Relaxed point defects in Ga3NO3 (Imm2)

Each is one defect in a periodic cell, named by the atoms that it adds and removes. Nearby atoms may have rearranged, and its site needn't be the most stable one. Unless it was free, the lattice is the bulk crystal's, which may come from another functional.

O in place of one Ga atom (Ga35N12O37, charge -5), loosely relaxed in r2SCAN:
84
Lattice="5.8538 0 8.2933 5.8538 0 -8.2933 2.9269 8.8673 4.1467" pbc="T T T"
Ga 5.855 0.04 -7.147
Ga 7.25 2.933 -6.237
N 5.881 1.591 -6.103
O 4.392 0.036 -4.263
Ga 5.931 1.442 -4.152
O 7.31 2.934 -4.166
Ga 5.937 4.423 -4.196
O 7.365 5.731 -4.061
Ga 8.81 2.966 -2.964
Ga 1.555 0.021 -2.162
O 5.74 1.403 -2.201
Ga 9.981 0.002 -2.106
O 5.882 4.447 -2.15
Ga 7.401 5.899 -2.126
Ga 10.161 5.914 -2.112
N 2.926 1.377 -2.029
N 8.843 1.461 -1.952
N 8.822 4.536 -1.951
N 8.791 7.289 -2.044
Ga 5.897 2.882 -1.113
Ga 8.829 7.479 -0.154
O 10.324 0.17 -0.075
Ga 2.916 1.478 -0.114
Ga 8.879 1.53 -0.099
O 7.309 5.802 -0.132
O 10.23 5.929 -0.055
O 10.192 8.866 -0.084
O 1.523 0.022 -0.023
O 4.188 0.055 0.047
O 4.324 2.956 0.019
Ga 8.784 4.507 -0.017
O 4.317 5.878 0.014
O 7.408 2.95 0.059
O 10.216 3.032 0.083
O 7.926 0.21 0.904
Ga 5.911 5.94 1.121
Ga 11.707 5.908 1.178
O 8.429 7.308 1.615
O 2.942 4.334 1.94
O 2.939 1.624 1.961
Ga 4.501 2.968 2.014
O 8.804 4.482 1.978
Ga 7.296 8.843 1.989
N 5.848 1.583 2.131
Ga 7.276 2.995 2.06
Ga 10.361 3.017 2.129
N 5.874 4.354 2.145
N 5.813 7.504 2.149
O 8.858 1.902 2.229
N 11.76 4.321 2.16
N 11.937 7.317 2.301
Ga 8.715 0.042 2.787
Ga 2.911 0.018 3.033
Ga 2.862 5.961 3.023
Ga 8.787 6.169 3.067
O 9.318 7.85 3.729
Ga 11.168 7.517 3.966
O 7.248 0.019 4.106
Ga 5.856 1.486 4.055
O 4.472 2.986 4.104
Ga 5.857 4.457 4.063
Ga 5.832 7.429 4.065
O 4.443 0.008 4.163
O 7.23 3 4.157
O 10.391 2.978 4.179
O 10.356 5.702 4.232
O 4.453 5.924 4.153
O 7.199 5.927 4.2
Ga 8.827 2.951 5.258
Ga 8.821 8.808 5.252
O 5.892 1.398 6.055
O 5.858 4.542 6.111
O 5.856 7.279 6.109
Ga 7.415 5.914 6.186
Ga 10.194 5.858 6.21
O 11.723 7.096 6.17
N 8.774 4.509 6.313
N 8.782 7.264 6.368
Ga 5.819 2.934 7.174
Ga 8.78 4.438 8.227
Ga 8.789 7.38 8.248
O 7.378 2.946 8.3
O 7.378 5.886 8.278
O 8.836 7.513 10.213

O in place of one Ga atom (Ga35N12O37, charge -2, atomic moments summing to 0.8 μB), loosely relaxed in r2SCAN:
84
Lattice="5.8538 0 8.2933 5.8538 0 -8.2933 2.9269 8.8673 4.1467" pbc="T T T"
N 5.398 1.332 -6.325
Ga 7.394 3.093 -6.046
O 6.627 1.365 -5.825
O 7.432 3.217 -4.141
Ga 5.84 4.298 -4.125
O 7.231 5.944 -4.087
Ga 8.679 8.633 -3.154
Ga 8.81 2.967 -2.957
Ga 4.322 0.1 -2.18
Ga 7.344 0.055 -2.153
Ga 1.547 0.022 -2.078
O 5.843 4.533 -2.121
Ga 7.396 5.867 -2.072
N 8.775 1.382 -1.972
Ga 10.175 5.893 -2.039
N 8.782 7.232 -1.985
O 5.841 1.307 -1.941
N 2.893 1.421 -1.938
N 8.804 4.521 -1.933
Ga 5.86 2.915 -1.07
Ga 8.755 1.465 -0.052
Ga 8.766 7.505 -0.078
Ga 2.931 1.486 -0.015
Ga 8.784 4.456 -0.025
O 4.325 5.942 0.011
O 7.39 5.911 0.001
O 10.171 5.871 0.013
O 7.298 8.766 0.039
O 4.281 0.008 0.056
O 10.158 2.943 0.077
O 4.321 2.996 0.061
O 7.392 2.973 0.066
O 10.286 8.661 0.099
Ga 5.846 0.018 1.165
Ga 11.675 5.877 1.188
Ga 5.876 5.952 1.17
O 3.064 1.637 1.993
O 8.712 1.579 1.976
O 8.77 4.346 1.994
O 2.991 4.4 1.976
O 8.749 7.485 1.991
Ga 13.021 8.835 2.024
Ga 4.531 2.973 2.052
Ga 7.243 2.965 2.073
N 5.88 1.589 2.185
Ga 10.261 2.977 2.187
N 11.719 4.266 2.201
N 5.879 4.365 2.186
N 5.859 7.526 2.189
N 11.655 7.456 2.175
Ga 2.864 0.03 3.06
Ga 2.914 5.929 3.108
Ga 8.779 5.938 3.068
Ga 5.849 1.493 4.108
O 10.199 3.077 4.122
Ga 5.862 4.434 4.114
Ga 5.874 7.414 4.095
Ga 11.646 7.363 4.072
O 13.029 8.808 4.054
O 4.463 0.013 4.188
O 7.226 0.014 4.207
O 4.499 2.973 4.166
O 7.234 2.968 4.165
O 4.465 5.916 4.209
O 7.248 5.913 4.21
O 10.3 5.897 4.207
O 4.428 8.864 4.156
O 10.312 8.852 4.177
Ga 8.784 2.982 5.316
O 5.851 7.28 6.123
O 11.698 7.269 6.123
O 5.841 1.375 6.158
O 5.866 4.533 6.164
Ga 7.393 5.934 6.227
Ga 10.158 5.919 6.215
N 8.778 7.304 6.332
N 8.762 4.552 6.352
Ga 11.714 8.863 7.213
Ga 5.853 2.943 7.275
Ga 8.782 4.455 8.256
O 7.38 5.917 8.321
Ga 8.776 7.399 8.252
O 7.379 2.951 8.432
O 8.77 7.508 10.296

O in place of one Ga atom (Ga35N12O37, charge -4, atomic moments summing to 0.7 μB), loosely relaxed in r2SCAN:
84
Lattice="5.8538 0 8.2933 5.8538 0 -8.2933 2.9269 8.8673 4.1467" pbc="T T T"
Ga 5.863 0.039 -7.142
Ga 7.26 2.935 -6.238
N 5.874 1.61 -6.116
O 4.386 0.043 -4.272
O 7.26 0 -4.232
Ga 5.913 1.448 -4.164
O 7.311 2.949 -4.17
Ga 5.935 4.423 -4.193
O 7.319 5.832 -4.136
Ga 8.803 2.932 -2.968
Ga 1.568 0.024 -2.157
O 5.746 1.411 -2.214
O 5.886 4.455 -2.163
Ga 10.096 0.017 -2.055
Ga 7.398 5.905 -2.149
Ga 10.166 5.908 -2.112
N 2.934 1.378 -2.026
N 8.809 4.527 -1.985
N 8.793 7.283 -2.048
N 8.859 1.416 -1.929
Ga 5.888 2.886 -1.119
Ga 8.81 7.483 -0.16
O 10.29 0.108 -0.054
Ga 2.923 1.478 -0.109
Ga 8.87 1.52 -0.057
O 7.305 5.805 -0.147
O 10.217 5.924 -0.065
O 1.52 0.022 -0.027
O 4.195 0.049 0.04
O 7.407 2.947 0.046
O 4.327 2.959 0.02
Ga 8.759 4.498 -0.038
O 4.31 5.885 0.023
O 10.213 3.028 0.061
O 7.903 0.213 0.938
Ga 5.916 5.936 1.122
Ga 11.681 5.893 1.129
O 8.422 7.312 1.613
O 2.956 4.323 1.949
O 2.941 1.619 1.964
Ga 4.507 2.959 2.014
O 8.814 4.488 1.966
Ga 7.299 8.847 1.994
N 5.848 1.578 2.132
Ga 7.272 2.993 2.055
Ga 10.354 3.051 2.117
N 5.877 4.352 2.148
O 8.869 1.908 2.185
N 11.776 4.349 2.156
N 5.802 7.498 2.151
N 11.834 7.387 2.27
Ga 8.707 0.053 2.799
Ga 2.917 0.017 3.04
Ga 2.931 5.917 3.04
Ga 8.791 6.176 3.067
O 9.345 7.851 3.724
O 7.241 0.013 4.119
Ga 5.854 1.48 4.051
O 4.474 2.97 4.12
Ga 5.875 4.443 4.066
Ga 5.842 7.428 4.068
Ga 11.186 7.509 4.061
O 4.445 0.001 4.188
O 7.236 2.986 4.157
O 10.386 2.986 4.163
O 10.367 5.708 4.229
O 4.471 5.91 4.162
O 7.206 5.925 4.196
Ga 8.813 8.804 5.249
Ga 8.83 2.951 5.261
O 5.893 1.386 6.076
O 5.863 4.542 6.115
O 5.859 7.277 6.112
Ga 7.418 5.917 6.179
Ga 10.189 5.851 6.218
O 11.72 7.099 6.154
N 8.771 4.509 6.317
N 8.783 7.262 6.367
Ga 5.839 2.945 7.181
Ga 8.785 4.438 8.229
Ga 8.787 7.38 8.247
O 7.387 2.951 8.307
O 7.372 5.896 8.294
O 8.777 7.499 10.241

N in place of one O atom (Ga36N13O35, charge -1), loosely relaxed in r2SCAN:
84
Lattice="5.8538 0 8.2933 5.8538 0 -8.2933 2.9269 8.8673 4.1467" pbc="T T T"
Ga 5.851 0.006 -7.105
Ga 7.226 2.957 -6.225
N 5.851 1.578 -6.082
O 7.276 2.994 -4.174
Ga 5.853 1.486 -4.142
O 7.244 5.922 -4.115
Ga 8.784 2.955 -2.991
N 5.852 1.311 -2.195
O 5.851 4.55 -2.17
Ga 1.55 0.001 -2.093
Ga 10.15 0 -2.097
Ga 4.338 0.061 -2.1
Ga 7.364 0.058 -2.095
Ga 7.392 5.904 -2.092
Ga 10.154 5.91 -2.095
N 2.883 1.393 -1.972
N 8.82 1.391 -1.976
N 8.782 4.531 -1.985
N 8.775 7.279 -1.981
Ga 5.853 2.878 -1.136
Ga 2.928 1.476 -0.057
Ga 8.782 1.472 -0.059
Ga 8.777 4.432 -0.064
Ga 8.78 7.378 -0.053
O 10.181 0 0.005
O 4.311 2.967 0.046
O 7.393 2.959 0.041
O 10.183 2.953 0.049
O 4.321 5.921 0.002
O 7.382 5.895 -0.015
O 10.179 5.892 -0.017
O 7.355 8.826 0.003
O 10.204 8.824 0
Ga 5.855 0.002 1.16
Ga 5.865 5.928 1.161
Ga 11.695 5.928 1.166
O 2.927 1.592 1.979
O 8.776 1.583 1.976
Ga 4.475 2.961 2.043
Ga 7.228 2.958 2.038
O 2.927 4.336 1.976
O 8.777 4.309 1.971
O 8.78 7.418 1.955
Ga 10.326 2.954 2.069
N 5.852 1.581 2.168
N 5.853 4.344 2.165
N 11.704 4.345 2.168
N 5.876 7.513 2.167
N 11.682 7.512 2.168
Ga 2.925 5.914 3.062
Ga 8.782 5.894 3.05
Ga 5.855 1.488 4.088
O 4.466 2.96 4.136
O 7.244 2.959 4.138
O 10.281 2.992 4.122
Ga 5.857 4.427 4.083
Ga 11.704 4.426 4.093
Ga 5.865 7.404 4.082
Ga 11.698 7.404 4.085
O 7.239 -0.001 4.18
O 4.464 5.914 4.179
O 7.249 5.902 4.187
O 10.31 5.911 4.185
O 4.453 8.866 4.156
O 7.224 8.866 4.184
O 10.334 8.866 4.179
Ga 8.777 2.959 5.308
O 5.852 1.37 6.119
O 5.853 4.534 6.12
O 5.858 7.264 6.116
O 11.699 7.271 6.116
Ga 7.4 5.911 6.199
Ga 10.162 5.904 6.197
N 8.775 4.536 6.321
N 8.781 7.288 6.312
Ga 5.854 2.949 7.208
Ga 5.861 8.859 7.192
Ga 11.7 8.858 7.193
Ga 8.784 4.442 8.239
Ga 8.782 7.384 8.231
O 7.378 2.961 8.346
O 7.385 5.919 8.295
O 7.395 8.866 8.324
O 8.78 7.5 10.271

N in place of one Ga atom (Ga35N13O36, charge +2), loosely relaxed in r2SCAN:
84
Lattice="5.8538 0 8.2933 5.8538 0 -8.2933 2.9269 8.8673 4.1467" pbc="T T T"
Ga 5.891 0.002 -7.069
Ga 7.206 2.972 -6.23
N 5.851 1.576 -6.049
O 7.184 3.013 -4.184
O 7.161 6.028 -4.179
O 4.486 0.001 -4.08
Ga 5.731 1.577 -4.11
O 7.573 0 -3.9
Ga 8.704 2.988 -3.104
N 8.233 0 -2.692
N 8.655 1.136 -2.222
O 5.794 1.47 -2.21
O 5.82 4.583 -2.205
Ga 1.658 0.002 -2.108
Ga 7.358 5.918 -2.093
Ga 10.132 5.898 -2.083
Ga 4.434 0.001 -2.015
N 2.969 1.383 -1.965
N 8.731 4.494 -2.016
N 8.777 7.294 -1.903
Ga 5.794 2.969 -1.125
Ga 2.928 1.479 -0.058
Ga 8.711 4.384 -0.086
O 1.517 0.001 0.008
O 4.318 0.001 0.035
O 10.146 0.002 -0.039
Ga 8.672 1.406 0.03
O 10.089 2.842 -0.031
O 7.374 2.882 -0.016
O 7.32 5.834 -0.032
O 4.299 5.91 0.024
O 10.11 5.857 -0.037
Ga 8.657 7.293 0.037
O 7.433 0.002 0.083
O 4.3 2.977 0.056
Ga 11.631 5.881 1.042
Ga 5.876 0.001 1.158
Ga 5.832 5.905 1.189
O 8.747 4.287 1.941
O 8.721 7.399 1.937
N 11.581 7.732 1.928
O 2.931 1.588 1.988
O 8.776 1.579 2.019
Ga 4.47 2.958 2.046
O 2.899 4.316 2.005
Ga 7.213 2.957 2.069
Ga 10.286 2.952 2.054
N 11.659 4.376 2.131
N 5.838 1.57 2.183
N 5.835 4.327 2.192
N 5.895 7.488 2.182
Ga 3.187 0.001 2.946
Ga 8.719 5.901 3.022
Ga 8.8 0.001 3.106
Ga 2.921 5.88 3.087
Ga 5.895 1.494 4.096
O 10.247 3.036 4.114
Ga 5.841 4.425 4.111
Ga 11.638 4.486 4.061
O 10.3 5.988 4.13
Ga 5.854 7.391 4.089
O 7.259 0.001 4.216
O 4.436 2.918 4.17
O 7.226 2.96 4.17
O 4.437 5.909 4.214
O 7.226 5.893 4.203
Ga 11.597 7.464 4.174
O 4.544 0.001 4.28
Ga 8.759 2.965 5.335
O 5.857 7.281 6.135
O 5.87 1.404 6.158
O 5.825 4.554 6.152
Ga 7.396 5.911 6.193
Ga 10.14 5.913 6.215
O 11.702 7.291 6.166
N 8.762 4.543 6.339
N 8.764 7.3 6.329
Ga 4.603 0.001 6.362
Ga 5.848 2.99 7.234
Ga 8.822 7.375 8.243
Ga 8.769 4.445 8.258
O 7.363 5.952 8.316
O 7.365 2.961 8.361
O 8.797 7.465 10.304

N in place of one Ga atom (Ga35N13O36, charge -4), loosely relaxed in r2SCAN:
84
Lattice="5.8538 0 8.2933 5.8538 0 -8.2933 2.9269 8.8673 4.1467" pbc="T T T"
Ga 5.869 0.015 -7.118
Ga 7.252 3.012 -6.252
N 5.863 1.603 -6.128
O 7.296 3.196 -4.318
Ga 5.836 1.574 -4.236
O 7.297 6.037 -4.155
O 4.483 0.014 -4.068
N 6.009 2.137 -2.455
Ga 7.849 2.888 -2.502
O 5.845 4.855 -2.374
Ga 1.567 0.015 -2.08
Ga 10.168 0.048 -2.105
Ga 10.102 5.824 -2.108
Ga 7.352 5.956 -2.087
N 2.962 1.362 -1.964
N 8.665 4.517 -1.95
N 8.794 7.288 -1.984
N 8.76 1.336 -1.941
O 5.903 0.942 -1.64
Ga 3.008 4.404 -0.063
Ga 8.792 7.385 -0.063
O 1.533 -0.001 0.002
O 10.227 0.031 -0.017
Ga 2.987 1.491 -0.028
Ga 8.762 1.468 -0.023
O 10.211 2.957 0.026
Ga 8.714 4.43 -0.039
O 4.333 5.941 -0.002
O 10.171 5.894 -0.043
O 7.371 5.966 0.003
O 7.568 2.933 0.149
O 10.188 8.815 0.061
O 4.147 2.94 0.224
Ga 5.882 0 1.138
Ga 11.712 5.929 1.114
Ga 5.86 5.903 1.151
O 8.774 7.367 1.947
O 2.884 1.544 2.044
O 8.837 1.585 2.028
Ga 7.232 2.945 2.004
Ga 10.326 2.995 2.017
O 2.921 4.407 1.972
O 8.787 4.356 1.973
Ga 4.493 2.949 2.086
N 11.694 4.378 2.111
Ga 7.248 8.818 2.097
Ga 10.359 8.77 2.083
N 5.892 1.546 2.159
N 5.89 4.352 2.162
N 5.848 7.472 2.197
N 11.765 7.476 2.16
Ga 8.804 0.049 3.099
Ga 2.938 5.929 3.051
Ga 8.751 5.87 3.066
O 10.217 3.102 3.988
Ga 11.684 4.512 4.042
Ga 5.862 1.531 4.077
O 4.571 2.95 4.085
Ga 5.862 4.367 4.083
O 10.273 6.009 4.123
Ga 5.831 7.378 4.128
Ga 11.761 7.42 4.108
O 7.26 0.008 4.207
O 7.313 2.947 4.164
O 4.46 5.908 4.197
O 7.23 5.892 4.212
O 7.188 8.787 4.249
O 10.41 8.796 4.258
Ga 8.897 2.951 5.333
O 5.873 1.365 6.124
O 5.835 4.54 6.13
Ga 7.403 5.903 6.219
Ga 10.174 5.917 6.163
O 5.839 7.247 6.162
O 11.747 7.407 6.157
N 8.781 4.537 6.317
N 8.791 7.286 6.312
Ga 5.837 2.953 7.192
Ga 5.85 8.854 7.233
Ga 8.803 7.386 8.228
O 7.345 2.95 8.319
O 7.402 5.926 8.272
O 7.408 8.856 8.33
O 8.811 7.524 10.259

N in place of one Ga atom (Ga35N13O36, charge +1, atomic moments summing to 0.8 μB), loosely relaxed in r2SCAN:
84
Lattice="5.8538 0 8.2933 5.8538 0 -8.2933 2.9269 8.8673 4.1467" pbc="T T T"
Ga 5.865 0.002 -7.091
Ga 7.211 2.972 -6.229
N 5.86 1.571 -6.053
O 7.199 3.001 -4.175
O 7.169 6.016 -4.182
O 4.481 0.001 -4.091
Ga 5.754 1.56 -4.113
O 7.565 0.002 -3.873
Ga 8.717 2.943 -3.065
N 8.093 0.001 -2.573
N 8.706 1.155 -2.154
O 5.78 1.476 -2.207
O 5.825 4.578 -2.206
Ga 1.642 0.001 -2.111
Ga 7.364 5.927 -2.105
Ga 10.138 5.899 -2.082
Ga 4.427 0.001 -2.02
N 2.963 1.379 -1.963
N 8.738 4.496 -2.017
N 8.786 7.299 -1.907
Ga 5.796 2.974 -1.121
Ga 8.649 1.401 -0.053
Ga 2.924 1.474 -0.052
Ga 8.721 4.397 -0.085
O 1.518 0.001 0.013
O 4.314 0.002 0.035
O 10.159 0.001 -0.034
O 7.366 2.908 -0.01
O 10.096 2.854 -0.035
O 7.329 5.849 -0.035
O 4.308 5.909 0.017
O 10.127 5.869 -0.028
Ga 8.681 7.31 0.033
O 7.409 0.001 0.126
O 4.299 2.976 0.058
Ga 11.644 5.927 1.082
Ga 5.863 0.001 1.176
Ga 5.841 5.911 1.184
O 8.752 4.292 1.941
O 8.707 7.393 1.939
O 2.929 1.589 1.99
O 8.78 1.587 1.994
Ga 10.291 2.943 2.042
O 2.906 4.32 2.002
N 11.633 7.715 1.992
Ga 4.47 2.96 2.052
Ga 7.22 2.951 2.056
N 11.665 4.373 2.13
N 5.838 1.579 2.183
N 5.841 4.332 2.188
N 5.89 7.491 2.184
Ga 3.123 0.001 2.996
Ga 8.722 5.897 3.025
Ga 8.8 0.001 3.068
Ga 2.921 5.892 3.079
Ga 5.888 1.494 4.094
O 10.257 3.021 4.111
Ga 5.843 4.424 4.108
Ga 11.648 4.474 4.062
O 10.292 5.962 4.137
Ga 5.851 7.396 4.095
Ga 11.576 7.469 4.093
O 4.541 0.001 4.248
O 7.268 0.001 4.2
O 4.443 2.931 4.17
O 7.235 2.961 4.163
O 4.439 5.911 4.21
O 7.225 5.893 4.205
Ga 8.768 2.959 5.331
O 5.883 1.394 6.146
O 5.832 4.55 6.149
O 5.856 7.281 6.137
O 11.707 7.283 6.14
Ga 7.397 5.91 6.199
Ga 10.148 5.918 6.202
Ga 4.547 0.001 6.315
N 8.768 4.538 6.335
N 8.765 7.29 6.33
Ga 5.848 2.977 7.227
Ga 8.815 7.376 8.24
Ga 8.771 4.446 8.254
O 7.37 5.939 8.317
O 7.366 2.959 8.356
O 8.811 7.476 10.293

N in place of one Ga atom (Ga35N13O36, charge -1, atomic moments summing to 0.8 μB), loosely relaxed in r2SCAN:
84
Lattice="5.8538 0 8.2933 5.8538 0 -8.2933 2.9269 8.8673 4.1467" pbc="T T T"
N 5.695 1.438 -6.093
Ga 7.359 3.106 -6.131
N 5.836 1.247 -4.911
O 7.388 3.125 -4.223
Ga 5.838 4.304 -4.144
O 7.235 5.918 -4.095
Ga 8.775 8.697 -3.115
Ga 8.782 2.956 -3
Ga 4.334 0.082 -2.185
Ga 7.373 0.056 -2.176
Ga 1.564 0.005 -2.104
O 5.839 4.507 -2.141
Ga 7.391 5.878 -2.083
Ga 10.173 5.884 -2.06
O 5.853 1.288 -1.953
N 2.906 1.409 -1.974
N 8.792 1.388 -1.976
N 8.791 4.514 -1.966
N 8.786 7.251 -1.989
Ga 5.847 2.898 -1.073
Ga 2.931 1.476 -0.054
Ga 8.76 1.465 -0.054
Ga 8.766 4.446 -0.055
Ga 8.787 7.452 -0.072
O 10.176 5.849 -0.001
O 4.327 5.931 -0.004
O 7.388 5.892 -0.023
O 7.249 8.685 0.024
O 4.28 0.007 0.054
O 10.179 2.921 0.102
O 4.296 2.965 0.067
O 7.392 2.955 0.059
O 10.366 8.586 0.058
Ga 5.854 0 1.148
Ga 5.878 5.938 1.154
Ga 11.685 5.916 1.175
O 2.855 1.596 2.001
O 8.788 1.586 1.991
O 2.976 4.39 1.962
O 8.735 4.368 1.958
O 8.774 7.489 1.97
Ga 13.063 8.858 2.045
Ga 4.489 2.966 2.056
Ga 7.216 2.959 2.052
Ga 10.221 3.071 2.142
N 5.841 1.575 2.17
N 11.713 4.296 2.176
N 5.853 4.351 2.165
N 5.874 7.511 2.178
N 11.695 7.484 2.193
Ga 2.921 5.931 3.099
Ga 8.785 5.939 3.061
Ga 5.849 1.488 4.1
O 4.473 2.956 4.133
O 7.216 2.952 4.14
O 10.138 3.157 4.066
Ga 5.853 4.427 4.089
Ga 5.891 7.394 4.078
Ga 11.671 7.37 4.085
O 4.459 8.866 4.136
O 13.094 8.86 4.133
O 4.493 0.003 4.19
O 7.218 0.007 4.189
O 4.466 5.909 4.201
O 7.254 5.897 4.192
O 10.308 5.912 4.19
O 10.342 8.859 4.191
Ga 8.765 2.978 5.291
O 5.852 1.372 6.148
O 5.859 4.516 6.14
O 5.868 7.249 6.099
O 11.696 7.247 6.11
Ga 7.397 5.911 6.209
Ga 10.151 5.898 6.192
N 8.756 4.532 6.347
N 8.777 7.29 6.318
Ga 5.844 2.944 7.247
Ga 5.889 8.826 7.203
Ga 11.669 8.83 7.193
Ga 8.789 4.458 8.246
Ga 8.785 7.382 8.241
O 7.381 5.918 8.311
O 7.358 2.928 8.422
O 8.785 7.505 10.291

N in place of one Ga atom (Ga35N13O36, charge -3, atomic moments summing to 0.7 μB), loosely relaxed in r2SCAN:
84
Lattice="5.8538 0 8.2933 5.8538 0 -8.2933 2.9269 8.8673 4.1467" pbc="T T T"
Ga 5.847 0.014 -7.125
Ga 7.239 3.003 -6.265
N 5.85 1.605 -6.14
Ga 5.839 1.53 -4.263
O 7.345 3.118 -4.311
O 4.476 0.003 -4.063
O 7.295 6.017 -4.147
Ga 8.64 2.948 -2.951
N 6.135 2.068 -2.458
O 5.842 4.83 -2.343
Ga 1.554 0.011 -2.085
Ga 10.168 0.011 -2.083
Ga 7.367 5.911 -2.097
Ga 10.134 5.9 -2.072
N 8.773 1.346 -1.989
N 2.944 1.363 -1.976
N 8.767 4.54 -1.978
N 8.769 7.299 -1.972
O 5.829 1.03 -1.61
Ga 8.734 1.51 -0.06
Ga 2.989 4.407 -0.069
Ga 8.712 4.406 -0.061
Ga 8.772 7.37 -0.051
O 10.198 0.042 -0.018
Ga 2.972 1.49 -0.041
O 10.207 2.963 0.034
O 4.319 5.934 0
O 7.372 5.926 0.005
O 10.167 5.903 -0.009
O 10.174 8.822 0.067
O 4.137 2.942 0.188
O 7.555 2.948 0.179
Ga 5.865 0.017 1.146
Ga 5.843 5.878 1.153
Ga 11.706 5.916 1.15
O 2.885 1.54 2.039
O 8.817 1.59 2.045
Ga 4.463 2.948 2.037
Ga 7.221 2.951 2.022
Ga 10.301 2.994 2.047
O 2.914 4.399 1.982
O 8.78 4.359 2.007
O 8.774 7.415 1.963
Ga 7.214 8.801 2.081
Ga 10.345 8.784 2.087
N 5.848 1.566 2.191
N 5.843 4.332 2.198
N 11.69 4.361 2.161
N 5.829 7.458 2.184
N 11.743 7.477 2.179
Ga 8.796 0.042 3.095
Ga 2.936 5.936 3.051
Ga 8.761 5.89 3.075
Ga 5.838 1.507 4.099
O 10.241 3.052 4.061
Ga 5.836 4.398 4.107
Ga 11.708 4.479 4.093
O 10.278 6.004 4.138
Ga 5.829 7.383 4.116
Ga 11.742 7.42 4.125
O 4.45 8.866 4.147
O 7.246 0.009 4.206
O 4.444 2.95 4.175
O 7.239 2.952 4.178
O 4.456 5.919 4.204
O 7.223 5.904 4.206
O 7.188 8.796 4.225
O 10.381 8.832 4.215
Ga 8.823 2.96 5.326
O 5.858 1.374 6.126
O 5.843 4.545 6.129
Ga 7.407 5.911 6.215
Ga 10.175 5.916 6.167
O 5.836 7.254 6.162
O 11.733 7.4 6.151
N 8.769 4.542 6.311
N 8.788 7.295 6.311
Ga 5.843 2.962 7.207
Ga 5.844 8.851 7.235
Ga 8.795 7.382 8.227
O 7.342 2.954 8.325
O 7.39 5.922 8.285
O 7.395 8.854 8.338
O 8.796 7.528 10.264

Ga in place of one O atom (Ga37N12O35, charge +1), loosely relaxed in r2SCAN:
84
Lattice="5.8538 0 8.2933 5.8538 0 -8.2933 2.9269 8.8673 4.1467" pbc="T T T"
Ga 5.808 0.001 -7.227
Ga 7.286 2.955 -6.193
N 5.954 1.48 -5.995
Ga 7.105 0 -4.89
O 7.206 2.96 -4.11
O 7.263 5.961 -4.085
O 4.33 0 -4.037
Ga 5.627 1.589 -3.986
Ga 8.789 2.977 -3.003
Ga 7.34 0.001 -2.17
Ga 10.134 0 -2.158
O 5.875 4.568 -2.176
Ga 1.516 0.001 -2.068
Ga 7.409 5.935 -2.08
Ga 4.251 0 -1.997
N 2.892 1.386 -1.952
O 5.769 1.409 -2.047
N 8.744 1.375 -2.031
N 8.792 4.573 -1.976
Ga 10.211 5.914 -2.046
N 8.881 7.39 -1.849
Ga 5.863 3.03 -1.044
Ga 2.923 1.523 -0.06
Ga 8.755 1.464 -0.1
Ga 8.806 4.404 -0.059
O 1.523 0.001 0.014
O 7.395 0.001 -0.044
O 10.152 0.001 -0.042
O 4.337 3.03 0.022
O 7.414 2.961 0.045
O 4.327 5.92 0
O 7.324 5.863 0.002
O 10.132 5.908 0.038
O 4.284 0.001 0.069
O 10.191 2.908 0.062
Ga 8.555 7.278 0.162
Ga 5.907 0.001 1.13
Ga 11.716 5.891 1.145
Ga 5.807 5.906 1.2
O 3.043 1.747 1.865
O 8.822 1.577 1.967
Ga 4.514 2.998 2.019
O 8.802 4.301 1.97
O 2.926 4.377 1.989
Ga 10.336 2.935 2.066
Ga 7.258 2.96 2.064
O 8.695 7.459 2.1
N 11.67 7.493 2.115
N 5.878 1.572 2.159
N 5.877 4.336 2.186
N 11.72 4.296 2.171
N 5.818 7.482 2.194
Ga 3.383 0 2.765
Ga 8.735 0 3.056
Ga 8.79 5.839 3.103
Ga 2.935 5.932 3.064
Ga 11.681 7.404 4.046
Ga 5.9 1.495 4.096
O 4.466 2.949 4.135
O 7.254 2.948 4.146
O 10.252 3.006 4.148
Ga 5.836 4.411 4.109
Ga 11.734 4.465 4.089
Ga 5.85 7.345 4.086
O 4.619 0.001 4.182
O 7.259 0.001 4.205
O 7.263 5.839 4.169
O 4.436 5.898 4.212
O 10.341 5.908 4.192
Ga 8.734 2.962 5.346
O 5.969 7.121 6.011
O 5.845 1.365 6.143
O 5.853 4.492 6.136
O 11.748 7.291 6.114
Ga 7.442 5.871 6.166
Ga 10.184 5.909 6.21
N 8.804 4.532 6.333
N 8.805 7.298 6.306
Ga 5.862 2.937 7.21
Ga 8.826 7.373 8.242
Ga 8.763 4.457 8.256
O 7.393 5.919 8.282
O 7.363 2.97 8.358
O 8.772 7.503 10.289
